Relaxed structures: ZnGeSb2

In ZnGeSb2, one Zn atom in 8 was replaced by Al or Cd. All runs used one cell of 32 atoms, in which the atoms and the lattice relaxed.

ZnGeSb2 (I-42d), relaxed in r2SCAN+SOC:
{"group": "I-42d", "cell": {"a": 6.133, "c": 12.131}, "sites": [["Ge", "4b", 0, 0, 0.5], ["Sb", "8d", 0.2461, 0.75, 0.125], ["Zn", "4a", 0, 0, 0]]}

Al substituting for Zn in ZnGeSb2 (I-42d), 1 in 8, relaxed in r2SCAN:
{"group": "I-4", "cell": {"a": 8.702, "c": 24.383}, "sites": [["Al", "2d", 0, 0.5, 0.75], ["Ge", "4e", 0, 0, 0.2481], ["Ge", "4f", 0, 0.5, 0.0008], ["Ge", "8g", 0.2479, 0.2485, 0.1242], ["Sb", "8g", 0.002, 0.2464, 0.4374], ["Sb", "8g", 0.0023, 0.7461, 0.1871], ["Sb", "8g", 0.0024, 0.7519, 0.6862], ["Sb", "8g", 0.0027, 0.2479, 0.9383], ["Zn", "2a", 0, 0, 0], ["Zn", "2b", 0, 0, 0.5], ["Zn", "2c", 0, 0.5, 0.25], ["Zn", "8g", 0.2475, 0.751, 0.1241]]}

Al substituting for Zn in ZnGeSb2 (I-42d), 1 in 8, relaxed in PBEsol:
{"group": "I-4", "cell": {"a": 8.667, "c": 24.233}, "sites": [["Al", "2d", 0, 0.5, 0.75], ["Ge", "4e", 0, 0, 0.248], ["Ge", "4f", 0, 0.5, 0.0008], ["Ge", "8g", 0.2477, 0.2485, 0.1242], ["Sb", "8g", 0.0027, 0.2457, 0.4374], ["Sb", "8g", 0.0031, 0.7522, 0.6859], ["Sb", "8g", 0.0032, 0.7451, 0.1871], ["Sb", "8g", 0.0034, 0.2472, 0.9383], ["Zn", "2a", 0, 0, 0], ["Zn", "2b", 0, 0, 0.5], ["Zn", "2c", 0, 0.5, 0.25], ["Zn", "8g", 0.2476, 0.751, 0.124]]}

Al substituting for Zn in ZnGeSb2 (I-42d), 1 in 8, relaxed in HSE06:
{"group": "I-4", "cell": {"a": 8.711, "c": 24.44}, "sites": [["Al", "2d", 0, 0.5, 0.75], ["Ge", "4e", 0, 0, 0.2482], ["Ge", "4f", 0, 0.5, 0.001], ["Ge", "8g", 0.2481, 0.7518, 0.8756], ["Sb", "8g", 0.0007, 0.2475, 0.4372], ["Sb", "8g", 0.0008, 0.7476, 0.1871], ["Sb", "8g", 0.001, 0.752, 0.6865], ["Sb", "8g", 0.0013, 0.2495, 0.9384], ["Zn", "2a", 0, 0, 0], ["Zn", "2b", 0, 0, 0.5], ["Zn", "2c", 0, 0.5, 0.25], ["Zn", "8g", 0.2477, 0.7515, 0.1242]]}

Cd substituting for Zn in ZnGeSb2 (I-42d), 1 in 8, relaxed in r2SCAN:
{"group": "I-4", "cell": {"a": 8.712, "c": 24.326}, "sites": [["Cd", "2d", 0, 0.5, 0.75], ["Ge", "4e", 0, 0, 0.2506], ["Ge", "4f", 0, 0.5, 0.502], ["Ge", "8g", 0.2466, 0.7471, 0.3758], ["Sb", "8g", 0.0004, 0.247, 0.9369], ["Sb", "8g", 0.0019, 0.758, 0.6839], ["Sb", "8g", 0.0021, 0.748, 0.188], ["Sb", "8g", 0.0024, 0.2511, 0.4391], ["Zn", "2a", 0, 0, 0], ["Zn", "2b", 0, 0, 0.5], ["Zn", "2c", 0, 0.5, 0.25], ["Zn", "8g", 0.2463, 0.7488, 0.1238]]}

Cd substituting for Zn in ZnGeSb2 (I-42d), 1 in 8, relaxed in PBEsol:
{"group": "I-4", "cell": {"a": 8.682, "c": 24.169}, "sites": [["Cd", "2d", 0, 0.5, 0.75], ["Ge", "4e", 0, 0, 0.2506], ["Ge", "4f", 0, 0.5, 0.5019], ["Ge", "8g", 0.2472, 0.7474, 0.3758], ["Sb", "8g", 0.0017, 0.2461, 0.937], ["Sb", "8g", 0.0023, 0.7472, 0.188], ["Sb", "8g", 0.0032, 0.25, 0.439], ["Sb", "8g", 0.0032, 0.7569, 0.6839], ["Zn", "2a", 0, 0, 0], ["Zn", "2b", 0, 0, 0.5], ["Zn", "2c", 0, 0.5, 0.25], ["Zn", "8g", 0.2456, 0.7487, 0.1239]]}

Cd substituting for Zn in ZnGeSb2 (I-42d), 1 in 8, relaxed in r2SCAN+SOC:
{"group": "I-4", "cell": {"a": 8.718, "c": 24.335}, "sites": [["Cd", "2d", 0, 0.5, 0.75], ["Ge", "4e", 0, 0, 0.2506], ["Ge", "4f", 0, 0.5, 0.5018], ["Ge", "8g", 0.247, 0.7473, 0.3758], ["Sb", "8g", 0.0007, 0.247, 0.937], ["Sb", "8g", 0.0019, 0.7479, 0.188], ["Sb", "8g", 0.0022, 0.7578, 0.6839], ["Sb", "8g", 0.0025, 0.2509, 0.439], ["Zn", "2a", 0, 0, 0], ["Zn", "2b", 0, 0, 0.5], ["Zn", "2c", 0, 0.5, 0.25], ["Zn", "8g", 0.2461, 0.7488, 0.1239]]}

Cd substituting for Zn in ZnGeSb2 (I-42d), 1 in 8, relaxed in HSE06:
{"group": "I-4", "cell": {"a": 8.727, "c": 24.382}, "sites": [["Cd", "2d", 0, 0.5, 0.75], ["Ge", "4e", 0, 0, 0.2506], ["Ge", "4f", 0, 0.5, 0.5016], ["Ge", "8g", 0.2474, 0.7475, 0.3757], ["Sb", "8g", 0.0003, 0.7495, 0.188], ["Sb", "8g", 0.0006, 0.7584, 0.6842], ["Sb", "8g", 0.0006, 0.7514, 0.937], ["Sb", "8g", 0.0008, 0.2521, 0.4388], ["Zn", "2a", 0, 0, 0], ["Zn", "2b", 0, 0, 0.5], ["Zn", "2c", 0, 0.5, 0.25], ["Zn", "8g", 0.2464, 0.7488, 0.124]]}

Cd substituting for Zn in ZnGeSb2 (I-42d), 1 in 8, relaxed in HISS:
{"group": "I-4", "cell": {"a": 8.67, "c": 24.21}, "sites": [["Cd", "2d", 0, 0.5, 0.75], ["Ge", "4e", 0, 0, 0.2506], ["Ge", "4f", 0, 0.5, 0.5016], ["Ge", "8g", 0.2474, 0.2525, 0.1242], ["Sb", "8g", 0.0001, 0.2501, 0.188], ["Sb", "8g", 0.0001, 0.7587, 0.6842], ["Sb", "8g", 0.0005, 0.2524, 0.4388], ["Sb", "8g", 0.0007, 0.751, 0.937], ["Zn", "2a", 0, 0, 0], ["Zn", "2b", 0, 0, 0.5], ["Zn", "2c", 0, 0.5, 0.25], ["Zn", "8g", 0.2465, 0.7488, 0.124]]}
